Relaxed point defects in Be2P6Zn (P-1)

Each is one defect in a periodic cell, named by the atoms that it adds and removes. Nearby atoms may have rearranged, and its site needn't be the most stable one. Unless it was free, the lattice is the bulk crystal's, which may come from another functional.

One interstitial Zn atom (Be32P96Zn17, charge +2), relaxed in r2SCAN:
145
Lattice="-1.0413 -6.9589 -7.228 0.0346 -7.0368 7.2284 -24.4184 0.0032 0.0016" pbc="T T T"
Zn -22.217 -6.56 -6.546
P -2.878 -6.876 -6.164
P -7.429 -6.463 -5.86
Be -8.794 -8.175 -5.749
P -12.386 -6.184 -5.475
Be -13.74 -7.784 -5.38
Be -17.324 -5.799 -5.077
P -18.7 -7.509 -4.974
Be -24.738 -8.78 -4.564
P -23.407 -7.042 -4.606
P -24.664 -5.233 -4.547
Zn -4.29 -9.552 -4.276
P -3.938 -7.191 -4.276
Zn -5.899 -5.926 -4.13
P -9.865 -8.085 -3.87
Be -9.664 -4.604 -3.868
P -11.301 -9.755 -3.727
P -11.041 -6.244 -3.727
P -14.899 -7.746 -3.485
P -14.612 -4.221 -3.503
Be -16.269 -9.393 -3.343
P -16.049 -5.885 -3.346
P -20.095 -10.423 -3.121
Zn -20.076 -8.022 -3.09
P -19.588 -3.428 -3.102
P -22.018 -6.75 -2.937
Zn -21.696 -4.399 -2.93
P -1.318 -8.719 -2.671
P -2.577 -6.914 -2.584
Be -1.274 -5.171 -2.649
P -2.338 -3.294 -2.55
P -2.841 -10.292 -2.549
P -7.426 -10.066 -2.241
P -7.185 -6.478 -2.212
P -6.923 -3.068 -2.241
P -8.924 -11.665 -2.124
Be -8.556 -8.192 -2.133
P -8.42 -4.666 -2.124
Be -11.972 -2.629 -1.852
P -13.738 -11.362 -1.769
Be -12.474 -9.628 -1.849
Be -12.183 -6.203 -1.846
P -13.235 -4.361 -1.768
P -13.547 -7.801 -1.747
P -17.291 -9.324 -1.458
Be -17.121 -5.791 -1.484
P -16.758 -2.341 -1.503
P -18.803 -10.932 -1.425
P -18.496 -7.501 -1.392
P -18.27 -3.911 -1.417
P -23.403 -10.689 -1.06
P -23.092 -7.069 -1.055
Be -24.449 -8.762 -0.952
P -22.905 -3.68 -1.032
Be -23.956 -1.775 -0.957
P -24.895 -12.301 -0.942
P -24.392 -5.302 -0.936
P -3.854 -9.834 -0.668
Zn -3.877 -7.446 -0.664
P -3.35 -2.835 -0.668
P -6.327 -13.185 -0.518
Zn -5.971 -10.816 -0.525
P -5.824 -6.187 -0.518
Zn -5.467 -3.817 -0.524
P -11.256 -13.266 -0.169
Be -9.891 -11.588 -0.213
P -11.059 -9.779 -0.162
P -9.597 -8.14 -0.219
P -10.748 -6.265 -0.171
Be -9.386 -4.588 -0.213
P -10.557 -2.78 -0.162
P -9.094 -1.143 -0.219
P -16.294 -12.871 0.215
P -14.824 -11.234 0.155
Be -15.993 -9.438 0.209
P -14.65 -7.752 0.168
P -15.798 -5.869 0.216
P -14.323 -4.238 0.156
Be -15.493 -2.439 0.209
P -14.144 -0.762 0.162
Zn -19.804 -12.298 0.479
Zn -20.102 -9.863 0.542
P -19.556 -7.65 0.515
Zn -19.464 -3.288 0.519
P -19.019 -0.727 0.51
P -22.12 -11.1 0.673
Zn -21.592 -6.5 0.675
P -21.604 -4.125 0.671
P -1.045 -8.686 0.938
P -0.544 -1.684 0.937
Be -1.507 -12.215 0.955
P -2.543 -10.3 1.025
Be -1.007 -5.218 0.955
P -2.041 -3.301 1.026
P -2.338 -6.919 1.064
P -7.14 -10.091 1.402
P -6.892 -6.502 1.369
P -6.636 -3.092 1.402
P -8.625 -11.694 1.489
Be -8.256 -8.214 1.479
P -8.122 -4.695 1.489
P -11.844 -6.22 1.749
Be -13.396 -11.39 1.848
P -12.146 -9.657 1.765
Be -13.195 -7.819 1.84
Be -12.893 -4.39 1.845
P -11.644 -2.659 1.766
P -16.996 -9.356 2.091
Be -16.819 -5.813 2.131
P -16.46 -2.371 2.129
P -18.195 -7.527 2.226
P -17.984 -3.937 2.247
P -18.512 -10.959 2.257
P -23.107 -10.698 2.587
P -22.86 -7.073 2.581
P -22.616 -3.687 2.556
Be -24.187 -8.811 2.659
P -24.127 -5.271 2.675
P -3.402 -7.232 2.95
Zn -3.753 -9.593 2.951
P -5.857 -10.569 3.108
Zn -5.361 -5.965 3.098
P -5.352 -3.571 3.109
P -9.326 -8.124 3.357
Be -9.125 -4.643 3.36
P -10.763 -9.793 3.501
P -10.503 -6.283 3.499
P -14.358 -7.782 3.714
P -14.075 -4.256 3.726
Be -15.73 -9.43 3.847
P -15.51 -5.923 3.852
Zn -19.541 -8.067 4.113
P -21.482 -6.79 4.262
Zn -21.166 -4.436 4.253
P -0.779 -8.759 4.551
P -2.038 -6.955 4.64
Be -0.737 -5.21 4.564
P -6.647 -6.517 5.016
Be -8.018 -8.231 5.096
Be -11.647 -6.247 5.377
P -13.017 -7.842 5.469
Be -16.555 -5.854 5.717
P -17.929 -7.563 5.801
P -22.566 -7.116 6.135
Zn -3.338 -7.485 6.562

One interstitial Zn atom (Be32P96Zn17, charge -2), loosely relaxed in r2SCAN:
145
Lattice="-1.0413 -6.9589 -7.228 0.0346 -7.0368 7.2284 -24.4184 0.0032 0.0016" pbc="T T T"
Zn -22.094 -6.52 -6.559
P -2.851 -6.887 -6.161
P -7.256 -6.617 -5.855
Be -8.769 -8.164 -5.758
P -12.406 -6.176 -5.477
Be -13.774 -7.771 -5.382
Be -17.426 -5.778 -5.092
P -18.786 -7.492 -5.014
Be -24.694 -8.791 -4.572
P -23.394 -7.043 -4.643
P -24.649 -5.233 -4.551
Zn -4.275 -9.554 -4.275
P -3.896 -7.201 -4.26
Zn -5.833 -5.931 -4.103
P -9.857 -8.05 -3.884
Be -9.687 -4.587 -3.863
P -11.314 -9.732 -3.733
P -11.052 -6.213 -3.731
P -14.94 -7.713 -3.5
P -14.676 -4.221 -3.499
Be -16.294 -9.367 -3.361
P -16.153 -5.894 -3.347
P -20.08 -10.43 -3.113
Zn -20.071 -8.037 -3.101
P -19.575 -3.44 -3.108
P -22.025 -6.767 -2.953
Zn -21.678 -4.408 -2.95
P -1.276 -8.738 -2.676
Be -1.235 -5.176 -2.654
P -2.815 -10.295 -2.554
P -2.526 -6.925 -2.575
P -2.304 -3.299 -2.55
P -7.419 -10.05 -2.22
Be -8.534 -8.156 -2.171
P -7.166 -6.447 -2.225
P -6.918 -3.047 -2.249
P -8.926 -11.644 -2.114
P -8.425 -4.642 -2.124
Be -12.581 -9.59 -1.928
Be -12.209 -6.161 -1.859
P -13.775 -11.33 -1.776
P -13.582 -7.754 -1.769
P -13.27 -4.332 -1.764
Be -12.082 -2.599 -1.749
P -17.311 -9.315 -1.491
Be -17.191 -5.811 -1.471
P -16.804 -2.321 -1.492
P -18.799 -10.918 -1.404
P -18.547 -7.51 -1.368
P -18.291 -3.923 -1.4
P -23.088 -7.078 -1.063
P -23.376 -10.699 -1.021
Be -24.418 -8.783 -0.95
P -22.87 -3.699 -1.022
Be -23.915 -1.783 -0.95
P -24.884 -12.305 -0.933
P -24.376 -5.306 -0.933
P -3.837 -9.829 -0.674
Zn -3.851 -7.437 -0.67
P -3.333 -2.832 -0.675
P -6.258 -13.187 -0.529
Zn -5.928 -10.837 -0.535
P -5.785 -6.153 -0.549
Zn -5.462 -3.788 -0.533
P -9.58 -8.033 -0.298
P -11.266 -13.226 -0.167
Be -9.894 -11.559 -0.203
P -11.192 -9.72 -0.218
P -10.766 -6.194 -0.188
Be -9.388 -4.545 -0.213
P -10.567 -2.746 -0.159
P -9.086 -1.101 -0.22
P -16.386 -12.871 0.217
P -14.893 -11.244 0.153
Be -16.04 -9.427 0.209
P -14.69 -7.744 0.16
P -15.865 -5.882 0.23
P -14.38 -4.249 0.158
Be -15.531 -2.43 0.211
P -14.19 -0.735 0.173
Zn -19.959 -10.192 0.524
P -19.624 -7.831 0.525
Zn -19.455 -3.188 0.519
P -19.111 -0.825 0.517
P -22.067 -11.173 0.67
Zn -21.558 -6.558 0.67
P -21.561 -4.173 0.671
P -1.024 -8.693 0.938
P -0.519 -1.699 0.938
Be -1.487 -12.219 0.957
P -2.532 -10.299 1.027
Be -0.984 -5.22 0.955
P -2.029 -3.304 1.024
P -2.317 -6.922 1.066
P -7.05 -10.117 1.413
P -6.852 -6.46 1.366
P -6.629 -3.078 1.4
P -8.534 -11.779 1.495
Be -8.151 -8.138 1.465
P -8.11 -4.676 1.489
Zn -9.696 -9.76 1.597
P -11.869 -6.226 1.747
Be -13.502 -11.44 1.849
P -12.386 -9.682 1.799
Be -12.941 -4.392 1.842
P -11.683 -2.656 1.764
Be -13.276 -7.788 1.852
P -17.009 -9.338 2.123
Be -16.882 -5.829 2.137
P -16.502 -2.341 2.122
P -18.505 -10.938 2.239
P -18.259 -7.537 2.215
P -18.004 -3.94 2.239
P -23.084 -10.704 2.55
P -22.856 -7.081 2.586
P -22.58 -3.708 2.551
Be -24.156 -8.828 2.656
P -24.114 -5.269 2.677
Zn -3.717 -9.586 2.962
P -3.378 -7.226 2.961
P -5.788 -10.594 3.13
Zn -5.339 -5.95 3.115
P -5.346 -3.555 3.119
P -9.264 -7.996 3.396
Be -9.123 -4.606 3.362
P -10.502 -6.222 3.499
P -10.948 -9.797 3.583
P -14.394 -7.765 3.74
P -14.125 -4.256 3.724
Be -15.759 -9.407 3.867
P -15.582 -5.929 3.872
Zn -19.542 -8.089 4.128
P -21.488 -6.808 4.277
Zn -21.14 -4.448 4.279
P -0.738 -8.772 4.552
P -1.991 -6.961 4.639
Be -0.701 -5.211 4.57
P -6.617 -6.497 5.031
Be -7.991 -8.186 5.114
Be -11.663 -6.205 5.381
P -13.042 -7.792 5.496
Be -16.653 -5.845 5.743
P -18.007 -7.556 5.851
P -22.551 -7.116 6.167
Zn -3.294 -7.489 6.546

One interstitial Zn atom (Be32P96Zn17, charge -1, atomic moments summing to 0.4 μB), relaxed in r2SCAN:
145
Lattice="-1.0413 -6.9589 -7.228 0.0346 -7.0368 7.2284 -24.4184 0.0032 0.0016" pbc="T T T"
Zn -22.096 -6.516 -6.56
P -2.856 -6.886 -6.161
P -7.257 -6.628 -5.859
Be -8.772 -8.176 -5.754
P -12.405 -6.163 -5.476
Be -13.772 -7.759 -5.383
Be -17.426 -5.767 -5.097
P -18.786 -7.487 -5.018
Be -24.696 -8.788 -4.571
P -23.392 -7.041 -4.642
P -24.648 -5.233 -4.552
Zn -4.272 -9.562 -4.271
P -3.898 -7.21 -4.261
Zn -5.838 -5.948 -4.096
P -9.859 -8.055 -3.88
Be -9.672 -4.594 -3.862
P -11.313 -9.732 -3.737
P -11.052 -6.216 -3.73
P -14.938 -7.707 -3.505
P -14.682 -4.212 -3.501
Be -16.297 -9.36 -3.363
P -16.141 -5.879 -3.357
P -20.082 -10.425 -3.111
Zn -20.073 -8.032 -3.101
P -19.573 -3.43 -3.11
P -22.024 -6.762 -2.952
Zn -21.678 -4.403 -2.949
P -1.279 -8.738 -2.673
Be -1.235 -5.179 -2.655
P -2.814 -10.299 -2.55
P -2.53 -6.928 -2.578
P -2.306 -3.303 -2.55
P -7.417 -10.058 -2.218
Be -8.542 -8.171 -2.16
P -7.172 -6.461 -2.214
P -6.916 -3.057 -2.242
P -8.924 -11.65 -2.117
P -8.423 -4.651 -2.12
Be -12.588 -9.594 -1.933
Be -12.219 -6.165 -1.861
P -13.788 -11.337 -1.778
P -13.588 -7.759 -1.772
P -13.284 -4.338 -1.765
Be -12.079 -2.602 -1.758
P -17.307 -9.307 -1.491
Be -17.187 -5.796 -1.478
P -16.803 -2.311 -1.491
P -18.794 -10.91 -1.408
P -18.544 -7.504 -1.369
P -18.29 -3.913 -1.402
P -23.085 -7.079 -1.063
P -23.375 -10.697 -1.022
P -22.873 -3.697 -1.022
P -24.879 -12.306 -0.933
Be -24.418 -8.783 -0.949
P -24.374 -5.308 -0.934
Be -23.918 -1.782 -0.95
P -3.835 -9.831 -0.674
Zn -3.849 -7.441 -0.669
P -3.331 -2.839 -0.674
P -6.264 -13.203 -0.537
Zn -5.921 -10.845 -0.538
P -5.794 -6.167 -0.536
Zn -5.458 -3.796 -0.522
P -9.614 -8.049 -0.283
P -11.269 -13.232 -0.168
Be -9.886 -11.574 -0.206
P -11.184 -9.735 -0.234
P -10.782 -6.194 -0.19
Be -9.392 -4.552 -0.215
P -10.569 -2.752 -0.16
P -9.093 -1.111 -0.215
P -16.371 -12.86 0.217
P -14.889 -11.23 0.154
Be -16.04 -9.417 0.21
P -14.687 -7.737 0.159
P -15.855 -5.869 0.22
P -14.376 -4.235 0.16
Be -15.532 -2.421 0.212
P -14.186 -0.73 0.175
Zn -19.963 -10.184 0.518
P -19.616 -7.819 0.519
Zn -19.457 -3.187 0.522
P -19.109 -0.82 0.516
P -22.069 -11.169 0.672
Zn -21.559 -6.555 0.669
P -21.563 -4.17 0.67
P -1.027 -8.693 0.939
P -0.525 -1.699 0.939
Be -1.486 -12.221 0.956
P -2.53 -10.302 1.026
Be -0.983 -5.222 0.955
P -2.031 -3.308 1.027
P -2.32 -6.922 1.066
P -7.04 -10.135 1.419
P -6.855 -6.466 1.369
P -6.636 -3.089 1.405
P -8.525 -11.803 1.493
Be -8.159 -8.158 1.473
P -8.118 -4.685 1.49
Zn -9.674 -9.788 1.582
P -11.871 -6.205 1.748
Be -13.493 -11.417 1.849
P -12.354 -9.651 1.779
Be -13.273 -7.77 1.848
Be -12.942 -4.377 1.844
P -11.68 -2.642 1.763
P -17.009 -9.332 2.123
Be -16.879 -5.818 2.132
P -16.503 -2.337 2.122
P -18.509 -10.929 2.237
P -18.253 -7.527 2.211
P -18.003 -3.936 2.242
P -22.582 -3.704 2.548
P -23.084 -10.704 2.552
P -22.855 -7.08 2.587
Be -24.157 -8.828 2.656
P -24.111 -5.271 2.676
Zn -3.714 -9.593 2.961
P -3.379 -7.233 2.959
P -5.786 -10.608 3.138
Zn -5.333 -5.955 3.116
P -5.349 -3.561 3.119
P -9.3 -8.025 3.414
Be -9.126 -4.611 3.365
P -10.513 -6.226 3.506
P -10.893 -9.773 3.588
P -14.392 -7.758 3.738
P -14.132 -4.25 3.721
Be -15.764 -9.399 3.867
P -15.579 -5.92 3.871
Zn -19.539 -8.076 4.128
P -21.487 -6.803 4.277
Zn -21.144 -4.443 4.276
P -0.742 -8.773 4.552
P -1.993 -6.963 4.637
Be -0.698 -5.214 4.571
P -6.622 -6.506 5.029
Be -7.994 -8.201 5.122
Be -11.673 -6.209 5.385
P -13.047 -7.799 5.495
Be -16.648 -5.833 5.745
P -18.006 -7.546 5.856
P -22.549 -7.118 6.166
Zn -3.29 -7.497 6.542

One interstitial P atom (Be32P97Zn16, charge +1), loosely relaxed in r2SCAN:
145
Lattice="-1.0413 -6.9589 -7.228 0.0346 -7.0368 7.2284 -24.4184 0.0032 0.0016" pbc="T T T"
Zn -22.139 -6.563 -6.606
P -2.892 -6.889 -6.196
P -7.432 -6.454 -5.864
Be -8.79 -8.165 -5.746
P -12.379 -6.168 -5.469
Be -13.736 -7.761 -5.374
Be -17.374 -5.765 -5.079
P -18.759 -7.48 -5.026
P -23.428 -7.058 -4.696
Be -24.737 -8.803 -4.607
P -24.682 -5.247 -4.594
Zn -4.309 -9.566 -4.314
P -3.961 -7.21 -4.313
Zn -5.899 -5.927 -4.136
P -9.857 -8.069 -3.865
Be -9.663 -4.592 -3.867
P -11.293 -9.737 -3.718
P -11.037 -6.229 -3.72
P -14.888 -7.716 -3.488
P -14.599 -4.227 -3.461
Be -16.246 -9.356 -3.353
P -16.069 -5.879 -3.325
P -20.058 -10.443 -3.132
Zn -20.096 -8.036 -3.133
P -19.574 -3.435 -3.114
P -22.078 -6.773 -2.996
Zn -21.714 -4.412 -2.987
P -1.35 -8.759 -2.721
Be -1.327 -5.163 -2.727
P -2.88 -10.316 -2.589
P -2.594 -6.936 -2.626
P -2.385 -3.294 -2.602
P -7.431 -10.058 -2.247
P -7.188 -6.469 -2.216
P -6.926 -3.061 -2.245
P -8.928 -11.654 -2.124
Be -8.553 -8.181 -2.128
P -8.423 -4.658 -2.124
Be -12.445 -9.593 -1.823
Be -12.17 -6.193 -1.83
Be -11.964 -2.616 -1.834
P -13.678 -11.324 -1.717
P -13.539 -7.779 -1.743
P -13.219 -4.356 -1.735
P -17.283 -9.328 -1.495
P -16.776 -2.328 -1.488
P -18.759 -10.94 -1.441
P -18.532 -7.536 -1.39
Be -17.153 -5.794 -1.441
P -18.274 -3.919 -1.412
P -23.268 -7.062 -1.189
P -23.408 -10.7 -1.062
P -22.932 -3.682 -1.09
P -24.923 -12.302 -0.977
Be -24.504 -8.806 -1.002
P -24.477 -5.26 -1.016
Be -23.987 -1.785 -0.998
P -3.876 -9.842 -0.7
Zn -3.888 -7.459 -0.704
P -3.373 -2.838 -0.705
P -6.33 -13.182 -0.524
Zn -5.98 -10.814 -0.53
P -5.827 -6.186 -0.523
Zn -5.474 -3.817 -0.529
P -11.241 -13.252 -0.158
Be -9.889 -11.572 -0.211
P -9.58 -8.123 -0.206
P -10.738 -6.253 -0.159
Be -9.385 -4.576 -0.212
P -10.546 -2.764 -0.152
P -9.082 -1.129 -0.214
P -11.043 -9.756 -0.145
P -20.021 -8.022 0.142
P -16.294 -12.856 0.237
P -14.815 -11.22 0.178
Be -15.983 -9.413 0.183
P -14.628 -7.743 0.179
P -15.78 -5.865 0.244
P -14.316 -4.217 0.182
Be -15.499 -2.414 0.22
P -14.139 -0.741 0.175
Zn -19.987 -10.374 0.47
Zn -21.832 -6.527 0.502
Zn -19.464 -3.221 0.51
P -19.1 -0.83 0.519
P -22.123 -11.225 0.632
P -21.619 -4.168 0.602
Be -1.525 -12.223 0.918
P -1.068 -8.699 0.902
Be -1.025 -5.223 0.912
P -0.565 -1.704 0.903
P -2.57 -10.308 0.996
P -2.355 -6.925 1.023
P -2.067 -3.31 0.991
P -7.145 -10.084 1.399
P -6.891 -6.492 1.368
P -6.642 -3.086 1.4
P -8.629 -11.685 1.487
Be -8.249 -8.202 1.487
P -8.125 -4.687 1.487
P -12.14 -9.641 1.78
P -11.836 -6.203 1.76
P -11.632 -2.636 1.773
Be -13.397 -11.375 1.871
Be -13.184 -7.803 1.857
P -19.563 -6.918 1.902
Be -12.875 -4.365 1.867
P -16.901 -9.444 2.132
P -16.471 -2.324 2.129
P -18.51 -10.93 2.228
Be -16.62 -5.677 2.233
P -17.956 -3.936 2.228
P -23.115 -10.72 2.51
P -22.603 -3.718 2.51
Be -24.203 -8.844 2.621
P -17.709 -7.513 2.588
P -22.893 -7.095 2.559
P -24.14 -5.282 2.64
Zn -3.78 -9.58 2.912
P -3.415 -7.231 2.912
P -5.866 -10.569 3.102
Zn -5.36 -5.963 3.095
P -5.363 -3.573 3.103
P -9.321 -8.111 3.364
Be -9.124 -4.628 3.361
P -10.757 -9.781 3.512
P -10.495 -6.268 3.509
P -14.324 -7.744 3.743
P -13.989 -4.199 3.783
Be -15.672 -9.428 3.904
P -15.402 -5.841 3.934
Zn -19.594 -8.104 4.222
Zn -21.154 -4.423 4.246
P -21.531 -6.786 4.279
P -0.809 -8.779 4.509
Be -0.753 -5.223 4.532
P -2.055 -6.966 4.605
P -6.651 -6.506 5.012
Be -8.014 -8.22 5.098
Be -11.627 -6.227 5.398
P -12.99 -7.823 5.493
Be -16.568 -5.829 5.753
P -17.955 -7.552 5.873
P -22.616 -7.131 6.138
Zn -3.347 -7.492 6.53

One interstitial P atom (Be32P97Zn16, charge +3), loosely relaxed in r2SCAN:
145
Lattice="-1.0413 -6.9589 -7.228 0.0346 -7.0368 7.2284 -24.4184 0.0032 0.0016" pbc="T T T"
Zn -22.13 -6.514 -6.528
P -2.873 -6.89 -6.171
P -7.43 -6.46 -5.859
Be -8.795 -8.168 -5.748
P -12.388 -6.169 -5.479
Be -13.752 -7.772 -5.388
Be -17.317 -5.774 -5.111
P -18.739 -7.472 -5.014
P -20.362 -5.582 -4.858
Be -24.743 -8.803 -4.568
P -23.44 -7.051 -4.624
P -24.684 -5.235 -4.548
Zn -4.301 -9.551 -4.275
P -3.939 -7.194 -4.285
Zn -5.897 -5.925 -4.129
P -9.867 -8.076 -3.871
Be -9.661 -4.595 -3.871
P -11.305 -9.746 -3.729
P -11.047 -6.236 -3.732
P -14.896 -7.724 -3.508
P -14.632 -4.204 -3.495
Be -16.269 -9.37 -3.354
P -16.066 -5.879 -3.35
P -20.07 -10.455 -3.12
Zn -20.087 -8.069 -3.07
P -19.537 -3.413 -3.128
Zn -21.714 -4.396 -2.977
P -22.074 -6.812 -2.922
P -1.327 -8.733 -2.679
Be -1.284 -5.177 -2.651
P -2.58 -6.923 -2.59
P -2.852 -10.299 -2.549
P -2.334 -3.29 -2.541
P -7.429 -10.061 -2.239
P -7.184 -6.476 -2.211
P -6.928 -3.064 -2.24
P -8.925 -11.66 -2.124
Be -8.556 -8.186 -2.134
P -8.421 -4.665 -2.124
Be -12.475 -9.616 -1.857
Be -11.967 -2.62 -1.855
P -13.755 -11.347 -1.769
P -13.556 -7.787 -1.762
Be -12.18 -6.186 -1.845
P -13.262 -4.343 -1.762
P -17.291 -9.303 -1.493
Be -17.139 -5.793 -1.486
P -16.791 -2.307 -1.493
P -18.778 -10.908 -1.411
P -18.523 -7.493 -1.377
P -18.27 -3.919 -1.411
P -23.42 -10.689 -1.068
P -23.136 -7.077 -1.01
P -22.887 -3.708 -1.03
Be -23.929 -1.781 -0.953
P -24.903 -12.296 -0.942
Be -24.474 -8.777 -0.948
P -24.403 -5.303 -0.931
P -3.861 -9.834 -0.666
Zn -3.883 -7.447 -0.669
P -3.36 -2.835 -0.668
P -6.33 -13.183 -0.518
Zn -5.974 -10.813 -0.523
P -5.825 -6.184 -0.517
Zn -5.473 -3.814 -0.523
P -11.261 -13.258 -0.17
Be -9.891 -11.575 -0.215
P -11.067 -9.766 -0.165
P -9.596 -8.132 -0.22
P -10.755 -6.26 -0.171
Be -9.385 -4.577 -0.213
P -10.563 -2.771 -0.161
P -9.095 -1.133 -0.218
P -16.296 -12.86 0.196
P -14.836 -11.218 0.156
Be -16.009 -9.411 0.201
P -14.641 -7.734 0.16
P -15.812 -5.868 0.214
P -14.341 -4.23 0.168
Be -15.52 -2.418 0.212
P -14.144 -0.747 0.154
Zn -19.974 -10.129 0.478
P -19.596 -7.777 0.513
Zn -19.46 -3.241 0.518
P -19.072 -0.826 0.514
P -22.108 -11.103 0.654
Zn -21.572 -6.558 0.682
P -21.574 -4.176 0.663
Be -1.522 -12.215 0.95
P -1.061 -8.689 0.947
P -0.549 -1.708 0.936
P -2.558 -10.302 1.031
Be -1.027 -5.215 0.963
P -2.056 -3.306 1.03
P -2.347 -6.921 1.067
P -7.14 -10.086 1.404
P -6.892 -6.498 1.368
P -6.639 -3.087 1.405
P -8.625 -11.69 1.487
Be -8.255 -8.208 1.477
P -8.123 -4.692 1.488
P -11.841 -6.209 1.749
P -12.144 -9.645 1.766
Be -13.214 -7.806 1.841
P -11.645 -2.647 1.767
Be -13.418 -11.373 1.851
Be -12.916 -4.381 1.851
P -16.948 -9.27 2.104
Be -16.83 -5.813 2.126
P -16.457 -2.401 2.135
P -18.483 -10.95 2.203
P -18.227 -7.517 2.208
P -17.985 -3.941 2.232
P -23.139 -10.688 2.541
P -22.61 -3.703 2.532
P -22.87 -7.077 2.601
Be -24.199 -8.8 2.663
P -24.124 -5.276 2.673
Zn -3.76 -9.592 2.959
P -3.408 -7.234 2.954
P -5.86 -10.569 3.113
Zn -5.363 -5.963 3.1
P -5.358 -3.569 3.111
P -9.323 -8.116 3.356
Be -9.123 -4.632 3.359
P -10.764 -9.783 3.499
P -10.506 -6.278 3.499
P -14.361 -7.754 3.715
P -14.09 -4.255 3.727
Be -15.745 -9.402 3.862
P -15.544 -5.915 3.867
Zn -19.527 -7.998 4.127
P -21.493 -6.786 4.282
Zn -21.158 -4.429 4.256
P -0.779 -8.752 4.558
P -2.043 -6.954 4.641
Be -0.749 -5.215 4.563
P -6.65 -6.513 5.018
Be -8.019 -8.224 5.097
Be -11.642 -6.228 5.373
P -13.025 -7.833 5.465
Be -16.599 -5.821 5.744
P -17.976 -7.527 5.854
P -22.562 -7.1 6.167
Zn -3.345 -7.484 6.562

One interstitial P atom (Be32P97Zn16, charge -1), relaxed in r2SCAN:
145
Lattice="-1.0413 -6.9589 -7.228 0.0346 -7.0368 7.2284 -24.4184 0.0032 0.0016" pbc="T T T"
Zn -22.113 -6.543 -6.593
P -2.873 -6.892 -6.176
P -7.413 -6.44 -5.85
Be -8.778 -8.14 -5.729
P -12.41 -6.194 -5.468
Be -13.769 -7.797 -5.386
Be -17.501 -5.842 -5.154
P -18.861 -7.522 -5.084
P -23.408 -7.053 -4.662
Be -24.715 -8.797 -4.586
P -24.667 -5.245 -4.572
Zn -4.283 -9.562 -4.288
P -3.938 -7.201 -4.288
P -15.353 -4.501 -4.282
Zn -5.88 -5.912 -4.126
P -9.87 -8.061 -3.864
Be -9.68 -4.585 -3.865
P -11.304 -9.738 -3.723
P -11.063 -6.218 -3.718
P -14.914 -7.836 -3.497
Be -16.313 -9.411 -3.369
P -16.267 -6.133 -3.366
P -13.806 -3.483 -3.193
P -20.085 -10.449 -3.129
Zn -20.086 -8.049 -3.122
P -19.581 -3.449 -3.134
P -22.045 -6.777 -2.968
Zn -21.69 -4.414 -2.971
P -1.312 -8.74 -2.691
Be -1.265 -5.186 -2.678
P -2.843 -10.305 -2.565
P -2.569 -6.931 -2.599
P -2.339 -3.308 -2.564
P -7.426 -10.059 -2.243
P -7.173 -6.463 -2.217
P -6.924 -3.057 -2.238
P -8.925 -11.659 -2.122
Be -8.548 -8.174 -2.138
P -8.42 -4.659 -2.125
Be -12.485 -9.618 -1.853
P -13.768 -11.342 -1.848
Be -12.168 -6.243 -1.81
Be -11.894 -2.576 -1.761
P -13.572 -7.801 -1.745
P -17.319 -9.334 -1.494
Be -17.198 -5.84 -1.463
P -13.063 -4.379 -1.467
P -16.783 -2.376 -1.505
P -18.805 -10.939 -1.416
P -18.573 -7.53 -1.375
P -18.291 -3.959 -1.433
P -23.119 -7.086 -1.086
P -24.903 -12.312 -0.956
P -23.395 -10.708 -1.041
Be -24.443 -8.792 -0.97
P -24.404 -5.314 -0.958
P -22.898 -3.709 -1.046
Be -23.941 -1.793 -0.972
P -3.856 -9.838 -0.684
Zn -3.865 -7.45 -0.678
P -3.354 -2.839 -0.683
P -6.317 -13.18 -0.518
Zn -5.97 -10.809 -0.524
P -5.81 -6.179 -0.524
Zn -5.469 -3.808 -0.521
P -11.265 -13.236 -0.158
Be -9.897 -11.562 -0.209
P -11.034 -9.745 -0.164
P -9.55 -8.131 -0.222
P -10.723 -6.276 -0.157
Be -9.383 -4.573 -0.209
P -9.05 -1.086 -0.195
P -10.489 -2.729 -0.132
P -14.836 -11.24 0.063
P -16.325 -12.882 0.184
Be -16.037 -9.44 0.201
P -14.669 -7.765 0.17
P -15.833 -5.895 0.22
Be -15.529 -2.439 0.213
P -14.166 -0.76 0.159
P -14.374 -4.251 0.269
P -19.145 -0.879 0.437
Zn -19.974 -10.201 0.507
P -19.665 -7.831 0.489
Zn -19.469 -3.239 0.479
P -22.084 -11.189 0.649
Zn -21.593 -6.565 0.645
P -21.593 -4.185 0.648
Be -1.504 -12.227 0.937
P -1.047 -8.704 0.923
Be -1 -5.229 0.938
P -0.543 -1.705 0.923
P -2.552 -10.31 1.013
P -2.047 -3.313 1.012
P -2.334 -6.931 1.053
P -7.132 -10.082 1.406
P -6.881 -6.492 1.366
P -6.636 -3.079 1.408
P -8.626 -11.679 1.494
Be -8.237 -8.204 1.478
P -8.118 -4.688 1.491
Be -13.439 -11.419 1.749
P -12.161 -9.677 1.74
P -11.856 -6.237 1.757
P -11.64 -2.663 1.764
Be -13.223 -7.834 1.854
Be -12.918 -4.401 1.876
P -17.03 -9.321 2.112
Be -16.884 -5.832 2.124
P -16.531 -2.345 2.105
P -18.522 -10.945 2.217
P -18.297 -7.522 2.167
P -18.015 -3.956 2.215
P -23.102 -10.718 2.528
P -22.6 -3.716 2.532
Be -24.177 -8.839 2.642
P -22.875 -7.091 2.572
P -24.13 -5.282 2.661
Zn -3.743 -9.599 2.943
P -3.4 -7.24 2.94
P -5.85 -10.56 3.114
Zn -5.352 -5.964 3.095
P -5.348 -3.569 3.109
P -9.314 -8.123 3.344
Be -9.136 -4.634 3.361
P -10.771 -9.782 3.517
P -10.501 -6.287 3.495
P -14.4 -7.759 3.732
P -14.11 -4.231 3.683
Be -15.746 -9.443 3.849
P -15.532 -5.893 3.841
Zn -19.536 -8.086 4.102
P -21.503 -6.818 4.262
Zn -21.152 -4.455 4.258
P -0.776 -8.779 4.537
P -2.031 -6.969 4.629
Be -0.727 -5.223 4.554
P -6.64 -6.506 5.013
Be -8.018 -8.213 5.095
Be -11.671 -6.226 5.363
P -13.029 -7.825 5.479
Be -16.613 -5.847 5.713
P -17.977 -7.587 5.813
P -22.579 -7.126 6.142
Zn -3.328 -7.488 6.551
